Relaxed structures from a DFT study of interstitial H near the interface of amorphous Al2O3 on amorphous In3GaZn2O8

They can include metastable forms and reference structures, such as a clean host or a free molecule. Learned potentials proposed many of the starting structures, and made any amorphous part.

A periodic cell (Al52Ga10HIn30O158Zn20, charge -1), relaxed in r2SCAN:
271
Lattice="11 0 0 0 11 0 0 0 26.1985" pbc="T T T"
O 7.55 9.464 0.244
O 0.351 10.06 0.201
In 8.246 3.512 0.395
In 2.559 3.727 0.649
O 5.547 7.152 0.629
Zn 6.973 0.234 0.829
Zn 3.627 0.324 0.789
O 9.236 5.173 1.005
Ga 5.734 5.258 1.05
O 5.98 3.18 1.149
In 3.471 7.442 1.105
In 9.404 9.096 1.091
O 1.322 7.719 1.155
O 3.858 5.204 1.416
In 0.1 6.014 1.43
Zn 0.046 2.401 1.636
O 9.176 2.236 1.712
O 3.282 9.658 1.741
O 3.296 2.025 1.915
Zn 1.347 9.721 1.951
O 1.041 3.96 2.269
O 5.849 0.113 2.416
O 9.445 7.473 2.405
O 8.845 10.529 2.547
O 0.862 0.774 2.567
O 6.535 5.618 2.748
Zn 8.466 5.711 2.718
In 5.338 2.117 2.797
O 3.93 7.245 3.163
Zn 4.13 5.18 3.425
Ga 10.311 0.075 3.519
Ga 2.338 1.531 3.472
Zn 8.865 2.727 3.539
O 0.575 6.494 3.606
O 0.223 9.417 3.592
In 4.28 9.433 3.583
O 7.163 1.961 3.942
O 9.451 4.499 4.017
Ga 10.193 7.711 4.12
In 7.258 10.693 4.144
O 4.725 3.522 4.198
O 6.169 8.901 4.157
O 3.539 0.352 4.268
In 0.658 4.421 4.32
Zn 2.314 7.102 4.302
O 10.051 1.508 4.59
In 6.427 6.875 4.572
O 2.662 5.272 4.822
O 1.781 2.579 4.878
O 8.546 7.123 5.005
O 2.942 8.706 5.216
Zn 1.184 9.477 5.318
O 8.861 10.162 5.529
In 6.311 2.869 5.636
O 6.868 4.99 5.678
O 10.86 8.082 5.886
Zn 4.285 0.489 6.05
O 6.314 0.458 5.954
In 8.977 4.973 6.075
In 3.147 3.898 6.222
O 5.119 6.908 6.223
O 0.136 4.852 6.307
In 9.203 1.028 6.47
Zn 1.176 1.603 6.512
O 4.511 2.361 6.602
O 8.133 2.935 6.732
In 8.89 8.406 6.841
O 1.016 10.679 6.754
Zn 0.42 6.568 7.098
In 3.849 8.207 7.149
Zn 5.864 5.495 7.302
O 10.61 2.068 7.483
O 9.38 6.418 7.643
O 4.263 10.276 7.593
O 2.142 2.803 7.742
O 1.78 7.775 7.89
O 7.155 8.714 7.939
O 4.184 4.706 8.042
In 6.424 10.738 7.965
Ga 0.882 9.46 8.109
O 8.371 0.518 8.34
In 4.023 2.547 8.713
O 10.14 9.133 8.744
In 7.792 2.773 8.84
O 5.972 1.707 8.868
O 6.828 4.847 8.902
In 0.388 3.046 9.093
Zn 8.637 5.611 9.241
O 4.429 7.97 9.194
O 9.446 3.872 9.687
O 1.752 9.817 9.661
In 3.94 10.085 9.847
In 6.543 8.17 9.888
In 4.836 5.233 10.034
In 9.29 0.065 10.134
O 3.341 1.086 10.067
Zn 2.295 7.747 10.097
O 6.061 10.223 10.115
Ga 10.159 8.057 10.318
O 10.837 1.382 10.363
O 1.862 3.709 10.378
O 8.502 7.213 10.384
Zn 1.499 0.487 10.627
O 0.545 6.946 10.646
O 4.671 3.268 10.692
O 7.983 1.66 10.816
Zn 5.983 1.513 10.873
O 3.222 6.231 11.035
O 6.037 6.531 11.191
O 9.875 9.528 11.49
Ga 3.055 2.731 11.559
O 3.248 9.043 11.611
In 9.254 2.931 11.825
In 1.46 5.284 11.813
Zn 7.891 6.356 12.104
O 2.067 1.31 12.297
In 4.444 7.429 12.321
O 10.848 4.02 12.395
O 7.981 4.515 12.591
O 5.435 1.308 12.677
O 6.024 8.724 12.757
O 2.919 4.046 12.855
Zn 5.288 10.446 13.179
O 9.987 1.41 13.28
Ga 9.939 8.975 13.278
O 8.647 7.622 13.416
Ga 0.811 1.434 13.588
In 2.501 9.503 13.608
O 0.637 8.397 13.712
H 3.802 10.773 13.746
O 0.935 5.672 13.987
Al 10.965 4.244 14.12
O 3.371 7.529 14.05
Ga 5.933 2.119 14.213
O 5.711 3.961 14.266
Al 7.577 4.25 14.29
Zn 3.86 4.518 14.352
O 7.73 2.463 14.538
In 7.111 8.522 14.55
O 1.202 10.946 14.584
O 0.917 2.891 14.716
O 6.515 10.521 14.748
O 9.409 9.914 14.807
Al 0.793 7.105 14.916
O 9.463 4.543 15.008
In 9.133 1.051 15.204
O 7.301 5.735 15.36
O 10.223 7.271 15.816
O 2.944 9.329 15.826
O 5.283 1.596 15.938
O 4.042 5.76 15.918
Al 3.597 7.632 15.878
O 5.606 7.691 15.944
Al 8.99 5.996 15.963
O 1.894 6.841 16.247
Al 1.734 10.527 16.237
Al 6.193 0.101 16.347
O 3.001 3.506 16.29
Al 9.757 8.961 16.292
Al 5.77 5.861 16.375
Al 1.213 2.628 16.462
O 8.082 8.441 16.617
O 10.38 2.064 16.679
Al 2.375 5.17 16.707
O 7.878 0.394 16.856
O 2.026 1.129 16.898
Al 4.545 2.878 16.955
O 0.236 9.743 16.981
O 0.649 4.286 17.07
O 5.737 4.192 17.225
Al 9.784 3.576 17.406
O 5.486 9.864 17.396
O 8.903 5.169 17.534
Al 6.53 8.285 17.477
O 8.04 2.904 17.85
O 3.852 7.748 17.887
O 6.621 6.415 17.965
Al 7.264 4.48 18.11
Al 4.057 9.418 18.325
O 2.572 10.288 18.313
Al 7.926 1.256 18.383
O 4.203 2.042 18.455
O 2.547 5.295 18.466
Al 2.545 1.148 18.721
Al 0.821 9.639 18.704
O 1.43 2.569 18.878
Al 2.689 6.964 18.951
Al 1.097 4.371 19.088
O 6.458 0.634 19.172
O 10.194 3.504 19.204
O 1.31 8.008 19.17
O 6.813 8.569 19.239
O 10.138 9.105 19.319
O 9.309 0.928 19.428
O 0.032 5.765 19.46
O 0.726 0.207 19.625
Al 10.88 1.869 19.588
Al 7.199 6.841 19.686
O 7.486 4.765 19.874
Al 10.651 7.453 19.921
Al 5.062 1.578 19.973
Al 9.423 5.054 19.963
O 8.909 6.825 20.047
O 4.52 9.393 20.142
Al 6.365 10.025 20.277
Al 9.481 10.383 20.292
O 3.342 0.929 20.426
O 3.403 6.808 20.558
O 1.817 4.339 20.926
O 5.911 6.427 20.865
O 5.899 2.869 20.968
O 7.955 10.225 21.072
O 0.41 1.921 21.332
Al 6.124 4.673 21.31
Al 4.801 7.804 21.287
O 5.56 0.398 21.394
Al 0.923 0.205 21.509
Al 3.776 10.518 21.482
O 9.819 4.649 21.646
O 0.136 7.44 21.638
O 2.062 9.848 21.573
Al 2.925 5.524 21.656
O 10.379 10.422 21.792
O 6.143 8.807 21.982
Al 1.364 3.116 22.109
O 4.347 4.599 22.211
Al 6.485 1.712 22.298
Al 1.683 8.169 22.402
Al 0.097 5.766 22.539
O 3.605 8.278 22.593
O 8.15 2.291 22.693
Al 7.535 9.583 22.655
O 7.164 4.865 22.828
O 1.872 6.32 22.828
O 2.754 2.425 23.02
Al 8.796 4.087 22.979
O 3.971 10.923 23.304
O 0.627 4.062 23.353
O 1.01 0.428 23.471
Al 4.129 3.421 23.52
O 8.941 8.891 23.491
Al 10.411 9.984 23.471
O 7.023 0.086 23.584
O 5.573 2.404 23.689
O 9.804 5.889 23.788
Al 2.649 0.873 23.904
O 0.718 8.805 23.874
O 4.964 6.417 24.107
Al 6.518 5.753 24.241
Al 4.112 7.894 24.218
Al 8.503 1.472 24.258
Al 9.209 7.371 24.437
Al 5.399 10.787 24.356
O 9.809 0.315 24.591
O 9.32 3.357 24.603
O 5.355 9.084 24.825
O 7.516 7.1 24.858
Al 0.044 3.853 24.978
O 3.99 3.386 25.303
Al 0.524 0.606 25.368
O 2.788 8.04 25.352
O 2.346 0.632 25.583
Al 5.665 2.573 25.596
O 6.57 4.593 25.576
Al 0.993 8.398 25.633
O 7.441 1.774 25.66
O 5.172 0.755 25.827
O 10.231 7.769 25.809
Al 6.516 8.203 25.841
O 0.438 2.33 25.87
O 1.005 4.952 25.976

A periodic cell (Al52Ga10HIn30O158Zn20, net moment 1 μB), relaxed in r2SCAN:
271
Lattice="11 0 0 0 11 0 0 0 26.1985" pbc="T T T"
O 7.541 9.482 0.225
O 0.341 10.075 0.181
In 8.236 3.526 0.395
In 2.556 3.753 0.627
O 5.543 7.166 0.604
Zn 6.948 0.249 0.8
Zn 3.599 0.349 0.756
O 9.223 5.194 0.988
Ga 5.731 5.276 1.036
O 5.976 3.192 1.139
In 3.464 7.457 1.082
O 1.311 7.734 1.136
In 9.395 9.109 1.073
O 3.855 5.221 1.403
In 0.095 6.022 1.406
Zn 0.05 2.423 1.606
O 9.182 2.245 1.701
O 3.273 9.681 1.712
O 3.296 2.043 1.893
Zn 1.336 9.72 1.938
O 1.034 3.989 2.247
O 5.863 0.119 2.414
O 9.442 7.493 2.399
O 0.864 0.795 2.552
O 8.859 10.527 2.561
O 6.527 5.632 2.743
Zn 8.462 5.728 2.705
In 5.333 2.126 2.792
O 3.94 7.268 3.141
Zn 4.136 5.197 3.408
Ga 10.329 0.099 3.508
Ga 2.35 1.537 3.451
Zn 8.878 2.728 3.531
In 4.298 9.463 3.539
O 0.572 6.511 3.6
O 0.242 9.44 3.61
O 7.164 1.974 3.937
O 9.445 4.51 4.004
Ga 10.196 7.734 4.11
In 7.277 10.705 4.142
O 4.711 3.531 4.211
O 6.161 8.934 4.203
O 3.59 0.393 4.252
In 0.651 4.438 4.308
Zn 2.319 7.125 4.269
O 10.037 1.502 4.615
In 6.427 6.893 4.563
O 2.656 5.294 4.81
O 1.779 2.578 4.861
O 8.548 7.129 5.01
O 2.966 8.725 5.189
Zn 1.192 9.483 5.34
In 6.34 2.882 5.636
O 8.855 10.158 5.571
O 6.859 4.991 5.683
O 10.862 8.093 5.887
Zn 4.345 0.506 6.029
O 6.393 0.512 6.01
In 3.174 3.873 6.15
In 8.964 5.006 6.054
O 0.108 4.822 6.315
O 5.175 6.934 6.262
In 9.127 1.034 6.486
Zn 1.199 1.564 6.478
O 4.543 2.369 6.625
O 8.159 2.967 6.785
In 8.887 8.416 6.849
O 1.266 10.639 6.828
Zn 0.401 6.56 7.054
In 3.885 8.259 7.09
Zn 5.872 5.483 7.315
O 10.65 1.849 7.532
O 4.322 10.315 7.607
O 2.127 2.845 7.697
O 9.367 6.435 7.654
O 1.794 7.758 7.85
O 7.166 8.777 7.993
In 6.441 10.796 8.04
O 4.185 4.713 8.078
Ga 0.911 9.461 8.166
O 8.358 0.591 8.453
In 3.994 2.564 8.699
O 10.168 9.136 8.758
In 7.794 2.798 8.889
O 6.843 4.85 8.942
O 5.942 1.73 8.986
In 0.364 3.022 9.013
O 4.351 8.016 9.21
Zn 8.66 5.628 9.258
O 9.497 3.9 9.747
Zn 2.323 7.519 9.787
O 1.772 9.698 9.796
In 3.897 10.138 9.783
In 6.551 8.133 9.877
O 3.207 1.129 10.027
In 4.851 5.234 10.035
In 9.225 0.133 10.279
Ga 10.167 8.065 10.316
O 6.017 10.159 10.268
O 1.775 3.655 10.384
O 10.801 1.444 10.466
O 8.518 7.2 10.455
Zn 1.416 0.455 10.626
O 0.566 6.927 10.589
O 4.597 3.3 10.752
O 7.972 1.795 10.954
Zn 5.996 1.875 11.013
O 3.217 6.295 11.065
O 6.021 6.512 11.21
Ga 2.975 2.667 11.549
O 9.902 9.507 11.552
In 1.44 5.264 11.692
In 9.367 3.064 11.886
O 3.654 9.454 11.881
Zn 7.862 6.359 12.183
O 2.085 1.185 12.346
In 4.481 7.461 12.334
Zn 5.517 10.353 12.362
O 5.262 1.186 12.657
O 10.8 4.387 12.658
O 7.925 4.496 12.667
O 2.755 4.007 12.834
O 6.178 8.635 12.751
O 10.037 1.481 13.32
Ga 9.877 8.871 13.306
In 2.31 9.416 13.428
Ga 0.847 1.366 13.646
O 8.604 7.55 13.562
O 0.571 8.183 13.704
O 3.344 7.649 14.019
O 5.529 3.666 14.225
Al 7.273 4.09 14.246
Ga 5.876 1.76 14.285
Al 0.085 4.21 14.376
Zn 3.714 4.265 14.398
O 7.648 2.351 14.52
In 7.099 8.7 14.591
O 1.289 10.805 14.57
O 0.956 2.756 14.813
O 1.241 5.457 14.789
O 9.391 9.913 14.802
O 6.277 10.641 14.787
Al 0.755 7.103 15.107
In 9.168 1.113 15.245
O 9.581 4.397 15.301
O 7.227 5.546 15.361
H 4.083 10.067 15.581
O 3.271 9.547 15.691
O 3.989 5.785 15.813
Al 3.688 7.623 15.84
O 10.153 7.245 15.897
O 5.607 7.683 15.889
Al 8.913 5.926 15.965
O 5.224 1.566 16.076
O 2.969 3.543 16.28
Al 9.71 8.968 16.324
Al 1.79 10.523 16.288
Al 5.705 5.837 16.375
O 1.965 7.227 16.351
Al 6.217 0.14 16.479
Al 2.227 5.269 16.503
Al 1.234 2.623 16.613
O 8.014 8.509 16.611
O 10.396 2.019 16.767
O 7.927 0.376 16.863
O 2.102 1.118 16.859
O 0.276 9.706 16.917
Al 4.478 2.904 17.001
O 0.594 4.305 17.082
Al 9.762 3.645 17.276
O 5.664 4.211 17.251
O 5.46 9.847 17.395
Al 6.479 8.258 17.485
O 8.843 5.223 17.599
O 8.005 2.917 17.762
O 6.572 6.431 17.936
O 3.934 7.763 17.867
Al 7.224 4.473 18.101
O 2.574 10.218 18.172
O 2.492 5.35 18.301
Al 7.94 1.292 18.375
Al 4.083 9.403 18.396
O 4.145 2.075 18.501
Al 2.516 1.124 18.729
O 1.413 2.584 18.723
Al 0.814 9.624 18.672
Al 2.689 6.975 18.865
Al 1.08 4.413 18.995
O 6.44 0.649 19.107
O 10.162 3.518 19.133
O 1.315 8.021 19.168
O 6.783 8.568 19.236
O 10.125 9.126 19.253
O 9.312 0.926 19.411
O 0.022 5.789 19.427
O 0.794 0.239 19.51
Al 10.86 1.896 19.488
Al 7.179 6.831 19.677
O 7.446 4.77 19.854
Al 9.405 5.061 19.885
Al 10.631 7.462 19.895
Al 5.047 1.582 19.973
O 8.89 6.841 20.006
O 4.5 9.392 20.152
Al 6.351 10.015 20.291
Al 9.448 10.377 20.263
O 3.311 0.884 20.409
O 3.41 6.8 20.482
O 1.833 4.322 20.823
O 5.904 6.428 20.864
O 5.892 2.861 20.963
O 7.94 10.236 21.062
O 0.435 1.936 21.223
Al 6.106 4.668 21.301
Al 4.789 7.784 21.278
Al 0.938 0.226 21.444
O 5.548 0.398 21.357
O 2.04 9.838 21.524
Al 3.759 10.494 21.493
O 9.795 4.672 21.586
Al 2.911 5.52 21.575
O 0.087 7.475 21.614
O 10.395 10.437 21.72
Al 1.356 3.134 22.041
O 6.128 8.819 21.955
O 4.329 4.61 22.171
Al 6.485 1.702 22.301
Al 1.654 8.175 22.363
Al 0.059 5.784 22.482
O 3.586 8.284 22.561
O 8.148 2.306 22.669
O 1.844 6.319 22.735
Al 7.515 9.596 22.653
O 7.149 4.872 22.812
Al 8.79 4.117 22.941
O 2.741 2.451 22.975
O 0.602 4.068 23.289
O 3.952 10.937 23.284
O 1.001 0.451 23.404
Al 10.416 10.015 23.415
O 6.98 0.101 23.546
Al 4.117 3.442 23.493
O 8.942 8.919 23.458
O 5.557 2.418 23.671
O 9.778 5.901 23.744
O 0.711 8.825 23.842
Al 2.629 0.903 23.863
O 4.957 6.432 24.067
Al 6.51 5.767 24.221
Al 4.098 7.903 24.193
Al 8.544 1.549 24.251
Al 5.378 10.804 24.345
Al 9.203 7.392 24.403
O 9.812 0.341 24.546
O 9.317 3.373 24.573
O 7.506 7.125 24.823
O 5.339 9.097 24.803
Al 0.049 3.862 24.932
Al 0.512 0.617 25.343
O 3.978 3.404 25.277
O 2.771 8.039 25.324
O 2.33 0.643 25.538
O 7.441 1.796 25.634
Al 5.659 2.598 25.575
O 6.559 4.608 25.559
Al 0.979 8.414 25.606
O 5.164 0.775 25.815
O 0.426 2.342 25.836
O 10.223 7.779 25.781
Al 6.508 8.22 25.817
O 0.998 4.963 25.937

A periodic cell (Al52Ga10HIn30O158Zn20, charge +1), relaxed in r2SCAN:
271
Lattice="11 0 0 0 11 0 0 0 26.1985" pbc="T T T"
O 7.529 9.476 0.244
O 0.329 10.072 0.197
In 8.243 3.514 0.39
In 2.551 3.761 0.631
O 5.544 7.162 0.623
Zn 6.915 0.239 0.799
Zn 3.58 0.353 0.759
O 9.216 5.186 1.007
Ga 5.732 5.273 1.046
In 3.466 7.459 1.089
O 1.313 7.733 1.15
In 9.385 9.11 1.083
O 5.97 3.195 1.153
O 3.854 5.223 1.415
In 0.086 6.029 1.408
Zn 0.053 2.433 1.606
O 9.185 2.243 1.71
O 3.272 9.686 1.726
O 3.3 2.049 1.903
Zn 1.335 9.714 1.942
O 1.034 3.997 2.259
O 5.86 0.117 2.438
O 9.445 7.494 2.417
O 0.87 0.801 2.553
O 8.863 10.521 2.581
Zn 8.457 5.73 2.714
In 5.334 2.129 2.803
O 6.521 5.637 2.767
O 3.949 7.278 3.152
Zn 4.144 5.205 3.411
Ga 10.34 0.107 3.502
Ga 2.351 1.54 3.453
Zn 8.886 2.74 3.531
In 4.308 9.474 3.544
O 0.582 6.524 3.621
O 0.254 9.448 3.627
O 7.171 1.983 3.941
O 9.451 4.518 4.019
Ga 10.205 7.746 4.122
In 7.286 10.709 4.149
O 4.717 3.54 4.226
O 6.164 8.941 4.227
O 3.586 0.399 4.268
In 0.661 4.451 4.315
Zn 2.331 7.137 4.278
O 10.047 1.506 4.613
In 6.432 6.903 4.577
O 2.67 5.306 4.825
O 1.787 2.586 4.863
O 8.555 7.141 5.031
O 2.986 8.73 5.209
Zn 1.21 9.489 5.351
In 6.36 2.889 5.641
O 8.857 10.163 5.589
O 6.869 5.002 5.698
O 10.87 8.111 5.904
Zn 4.355 0.514 6.037
O 6.4 0.515 6.008
In 3.2 3.864 6.13
In 8.978 5.025 6.061
O 0.122 4.836 6.327
O 5.203 6.958 6.297
In 9.153 1.045 6.478
Zn 1.218 1.569 6.476
O 4.567 2.379 6.632
O 8.181 2.975 6.78
O 1.293 10.649 6.838
In 8.896 8.426 6.861
Zn 0.425 6.578 7.051
In 3.916 8.29 7.113
Zn 5.885 5.488 7.328
O 10.673 1.856 7.535
O 4.334 10.335 7.621
O 2.155 2.852 7.688
O 9.396 6.455 7.664
O 1.822 7.778 7.859
O 7.2 8.774 8.038
In 6.459 10.794 8.031
O 4.212 4.727 8.105
Ga 0.959 9.485 8.189
O 8.383 0.584 8.426
In 4.018 2.584 8.705
O 10.21 9.185 8.79
In 7.82 2.798 8.881
O 6.881 4.843 8.94
O 5.971 1.748 8.95
In 0.406 3.034 9.004
Zn 8.681 5.637 9.255
O 4.377 8.071 9.253
O 9.529 3.902 9.716
Zn 2.373 7.53 9.784
O 1.823 9.712 9.82
In 3.957 10.164 9.842
O 3.251 1.143 10.039
In 6.593 8.21 9.958
In 4.915 5.203 10.061
In 9.289 0.125 10.22
O 6.07 10.248 10.232
Ga 10.21 8.075 10.322
O 10.845 1.448 10.447
O 1.837 3.658 10.366
O 8.556 7.222 10.441
Zn 1.465 0.475 10.636
O 0.611 6.944 10.587
O 4.655 3.274 10.758
O 8.013 1.758 10.911
Zn 6.023 1.722 10.961
O 3.261 6.297 11.056
O 6.058 6.522 11.184
O 9.913 9.528 11.539
Ga 3.03 2.675 11.56
In 1.488 5.263 11.672
In 9.394 3.044 11.837
O 3.703 9.518 11.957
Zn 7.914 6.345 12.14
In 4.51 7.487 12.306
O 2.105 1.219 12.353
O 10.851 4.355 12.58
O 7.967 4.491 12.585
O 5.277 1.26 12.686
O 6.237 8.638 12.66
Zn 5.482 10.386 12.725
O 2.806 4.026 12.836
O 10.03 1.465 13.284
Ga 9.875 8.908 13.298
O 8.642 7.547 13.519
In 2.307 9.395 13.452
Ga 0.842 1.375 13.632
O 0.562 8.19 13.691
O 3.37 7.625 13.999
Ga 5.845 2.049 14.227
O 5.637 3.895 14.212
Al 0.038 4.224 14.315
Al 7.5 4.192 14.263
Zn 3.77 4.401 14.366
O 7.655 2.397 14.5
In 7.088 8.555 14.575
O 1.274 10.81 14.555
O 6.145 10.44 14.731
O 0.89 2.771 14.794
O 1.19 5.457 14.779
O 9.38 9.922 14.796
O 9.438 4.485 15.048
Al 0.728 7.108 15.095
In 9.145 1.114 15.209
O 7.238 5.673 15.342
H 4.068 10.027 15.524
O 3.241 9.536 15.665
O 3.97 5.785 15.829
Al 3.671 7.618 15.845
O 10.144 7.261 15.902
O 5.578 7.678 15.899
O 5.196 1.593 15.956
Al 8.919 5.946 15.963
Al 6.145 0.116 16.348
O 2.931 3.549 16.266
O 1.946 7.223 16.326
Al 9.691 8.98 16.323
Al 1.769 10.528 16.281
Al 5.706 5.832 16.359
Al 2.188 5.264 16.491
Al 1.192 2.632 16.585
O 8 8.506 16.606
O 10.34 2.021 16.741
O 7.835 0.392 16.785
O 2.06 1.129 16.844
O 0.255 9.714 16.913
Al 4.449 2.9 16.966
O 0.514 4.291 17.072
O 5.664 4.194 17.211
Al 9.724 3.576 17.404
O 5.435 9.87 17.38
O 8.827 5.16 17.543
Al 6.46 8.269 17.482
O 7.976 2.885 17.816
O 6.563 6.42 17.934
O 3.91 7.77 17.862
Al 7.2 4.459 18.106
O 2.554 10.221 18.149
Al 7.894 1.233 18.35
O 2.445 5.349 18.286
Al 4.069 9.413 18.393
O 4.148 2.044 18.457
Al 2.497 1.123 18.714
O 1.38 2.577 18.723
Al 0.796 9.615 18.668
Al 2.676 6.969 18.864
Al 1.061 4.404 19.013
O 6.427 0.616 19.14
O 10.132 3.49 19.197
O 1.298 8.009 19.16
O 6.761 8.566 19.231
O 10.11 9.109 19.249
O 9.297 0.881 19.368
O 10.987 5.766 19.436
O 0.785 0.223 19.52
Al 10.844 1.862 19.517
Al 7.159 6.829 19.673
O 7.437 4.767 19.856
Al 9.379 5.054 19.942
Al 10.618 7.448 19.899
Al 5.035 1.571 19.96
O 8.871 6.833 20.01
O 4.481 9.39 20.152
Al 6.335 10.012 20.299
Al 9.43 10.353 20.264
O 3.306 0.885 20.388
O 3.395 6.786 20.477
O 1.822 4.309 20.825
O 5.888 6.423 20.864
O 5.869 2.86 20.954
O 7.926 10.225 21.072
O 0.422 1.918 21.241
Al 6.084 4.666 21.309
Al 4.771 7.781 21.277
O 5.525 0.396 21.374
Al 0.923 0.207 21.458
O 2.038 9.834 21.535
Al 3.751 10.504 21.492
O 9.775 4.667 21.626
Al 2.897 5.513 21.581
O 0.081 7.461 21.616
O 10.38 10.418 21.723
Al 1.348 3.122 22.048
O 6.11 8.815 21.957
O 4.315 4.606 22.182
Al 6.458 1.706 22.295
Al 1.646 8.164 22.372
Al 0.052 5.777 22.511
O 3.573 8.259 22.567
O 8.126 2.289 22.673
O 1.835 6.309 22.745
Al 7.502 9.582 22.662
O 7.134 4.861 22.819
O 2.733 2.435 22.979
Al 8.761 4.079 22.955
O 0.603 4.059 23.297
O 3.937 10.924 23.294
O 0.983 0.435 23.415
Al 10.403 10.001 23.422
Al 4.101 3.434 23.502
O 8.929 8.906 23.469
O 6.98 0.092 23.565
O 5.545 2.413 23.678
O 9.797 5.898 23.787
Al 2.613 0.889 23.87
O 0.698 8.811 23.851
O 4.948 6.421 24.094
Al 8.498 1.498 24.249
Al 6.504 5.759 24.232
Al 4.09 7.895 24.199
Al 9.2 7.386 24.424
Al 5.366 10.797 24.351
O 9.794 0.323 24.555
O 9.3 3.36 24.579
O 7.502 7.115 24.837
O 5.334 9.089 24.808
Al 0.032 3.865 24.935
O 3.969 3.4 25.288
O 2.767 8.042 25.336
Al 0.491 0.615 25.35
O 2.311 0.641 25.547
O 7.425 1.786 25.649
Al 5.65 2.599 25.586
O 6.557 4.598 25.571
Al 0.974 8.412 25.616
O 5.152 0.769 25.826
O 0.411 2.342 25.84
O 10.216 7.777 25.806
Al 6.502 8.213 25.824
O 0.987 4.959 25.948
